Relaxed structures: Si0.6875Ge0.3125/Si0.46875Ge0.53125 on Ge(110)

Each layer is strained to the substrate's lattice, and an alloy is one quasirandom cell.

A superlattice of the two layers (Ge54Si74), relaxed in r2SCAN:
128
Lattice="7.9903 0 0 0 11.3 0 0 0 30.9047" pbc="T T T"
Si 2.021 4.238 0.934
Si 3.99 5.614 0.91
Si 1.994 9.907 0.945
Si 0.006 11.288 0.94
Si 5.967 4.241 0.975
Ge 0.004 5.619 0.989
Si 5.998 9.928 0.978
Si 3.991 11.269 0.989
Si 7.969 1.41 2.831
Si 5.99 2.774 2.835
Ge 3.989 7.108 2.807
Si 4.015 1.388 2.885
Ge 1.999 2.793 2.862
Si 0.007 7.115 2.886
Si 1.972 8.494 2.852
Si 6.019 8.488 2.865
Ge 6.033 4.247 4.749
Si 1.957 4.268 4.772
Ge 3.97 5.633 4.766
Si 0.023 5.692 4.782
Si 2.015 9.88 4.777
Si 5.974 9.871 4.789
Si 4 11.241 4.765
Ge 7.984 11.278 4.778
Si 0.003 1.392 6.733
Ge 3.99 1.371 6.705
Ge 1.967 2.826 6.704
Ge 6.02 2.8 6.73
Si 0.001 7.107 6.695
Ge 3.995 7.099 6.733
Si 1.975 8.494 6.712
Si 6.016 8.485 6.712
Si 2.016 4.268 8.628
Si 3.997 5.612 8.629
Ge 7.987 5.659 8.643
Si 1.983 9.905 8.63
Si 6.007 9.898 8.625
Si 0 11.276 8.623
Si 5.972 4.245 8.652
Si 3.995 11.244 8.651
Si 4.017 1.382 10.541
Si 7.966 1.411 10.502
Ge 1.996 2.795 10.535
Si 5.992 2.775 10.508
Ge 3.991 7.108 10.515
Si 1.971 8.493 10.536
Si 6.018 8.486 10.535
Si 0.004 7.119 10.573
Ge 6.033 4.247 12.42
Si 1.957 4.27 12.445
Si 4 11.245 12.434
Ge 3.971 5.624 12.465
Si 0.022 5.682 12.461
Si 2.013 9.885 12.456
Si 5.976 9.875 12.453
Ge 7.983 11.28 12.45
Si 0.006 1.414 14.385
Ge 3.987 1.402 14.354
Ge 1.963 2.835 14.367
Ge 6.025 2.81 14.397
Si 0.004 7.086 14.387
Ge 3.992 7.103 14.421
Si 1.973 8.471 14.368
Si 6.018 8.461 14.354
Ge 0.007 0.006 16.322
Ge 1.992 4.304 16.338
Ge 5.999 4.311 16.344
Si 0.006 5.717 16.338
Ge 6.003 9.864 16.311
Si 3.99 5.676 16.354
Ge 1.985 9.839 16.356
Ge 3.987 11.29 16.357
Ge 0.001 1.433 18.306
Si 3.993 1.426 18.285
Ge 2.027 2.844 18.319
Ge 5.962 2.848 18.321
Si 0.029 7.043 18.303
Ge 3.966 7.044 18.331
Si 1.967 8.437 18.326
Ge 6.025 8.442 18.316
Si 5.991 4.298 20.24
Si 0.012 5.617 20.203
Si 1.998 9.841 20.232
Si 5.993 9.894 20.229
Ge 3.983 11.261 20.196
Si 1.998 4.263 20.264
Si 3.983 5.619 20.282
Ge 0.013 11.258 20.268
Si 1.968 2.841 22.15
Ge 6.026 2.841 22.149
Si 2.028 8.445 22.147
Ge 5.961 8.446 22.141
Si 0.032 1.449 22.162
Ge 3.964 1.451 22.156
Ge 0.028 7.052 22.152
Si 3.967 7.051 22.166
Ge 0.015 0.018 24.091
Ge 3.983 0.018 24.148
Ge 1.997 4.272 24.095
Ge 5.993 4.307 24.122
Si 0.013 5.677 24.135
Si 3.983 5.677 24.087
Ge 1.998 9.841 24.123
Ge 5.995 9.894 24.118
Ge 0.006 1.431 26.089
Si 3.991 1.431 26.084
Ge 2.03 2.845 26.1
Ge 5.961 2.847 26.101
Si 0.033 7.039 26.07
Ge 3.964 7.042 26.074
Si 1.969 8.438 26.094
Ge 6.026 8.441 26.1
Si 1.999 4.262 28.045
Si 5.992 4.298 28.021
Si 0.013 5.624 27.976
Si 3.983 5.627 28.036
Si 2.001 9.835 28.007
Si 5.992 9.888 28.019
Ge 3.984 11.255 27.98
Ge 0.014 11.255 28.05
Si 1.972 2.831 29.94
Ge 6.022 2.831 29.935
Si 3.971 7.049 29.931
Ge 0.026 7.074 29.91
Si 2.031 8.468 29.944
Si 0.029 1.426 29.964
Ge 3.967 1.418 29.96
Ge 5.958 8.47 29.954
